Orthorhombic NaVOSe from first principles

This crystal was built from AgVOSe (Pmm2; itself a randomly generated crystal) by replacing Ag by Na.

Method
The geometry is from PBEsol (VASP, 520 eV cutoff) under symmetry constraints.

Computing times, on virtual CPUs of a shared Intel Xeon server
Method | k-points | One run
PBEsol (VASP) | 10×10×7 | 2.6 min on 1 CPU
One run is the wall time to compute the 4-atom cell from scratch, at fixed geometry with those k-points, plus any analysis of its bands, orbitals and charges, which differs between methods.

The cell's proportions changed by 23% as it relaxed. The Fermi velocity is from interpolated bands, which at times puts it 10 to 20% too low. The density of states is a broadened average over interpolated bands, and can be 20% or more from the value at the Fermi level itself. Bulk NaVOSe was computed with parallel spins. At its relaxed geometry under PBEsol, the lower of two antiparallel starts ends within 15 meV per magnetic atom, so the true order is left open.

Structure
The crystal is orthorhombic (Pmm2). Its primitive cell in JSON:
{"lattice_angstrom": [[3.434, 0.0, 0.0], [0.0, 4.3011, 0.0], [0.0, 0.0, 5.1164]], "species": ["O", "V", "Se", "Na"], "fractional": [[0.5, 0.0, 0.8052], [0.0, 0.0, 0.9469], [0.0, 0.5, 0.1639], [0.5, 0.5, 0.6139]]}

Properties
Property | PBEsol
Formation energy (eV/atom) | −1.261
Spin moment per atom (μB) | 0.50
Volume per atom (Å³) | 18.89
Density of states at E_F (states/eV per atom) | 0.37
Mean Fermi velocity (10⁵ m/s) | 2.6

It has no band gap in PBEsol, and the states at the Fermi level are mainly V d. The machine-learned potential PET-OMat-S has no result, as it relaxes the crystal to another structure.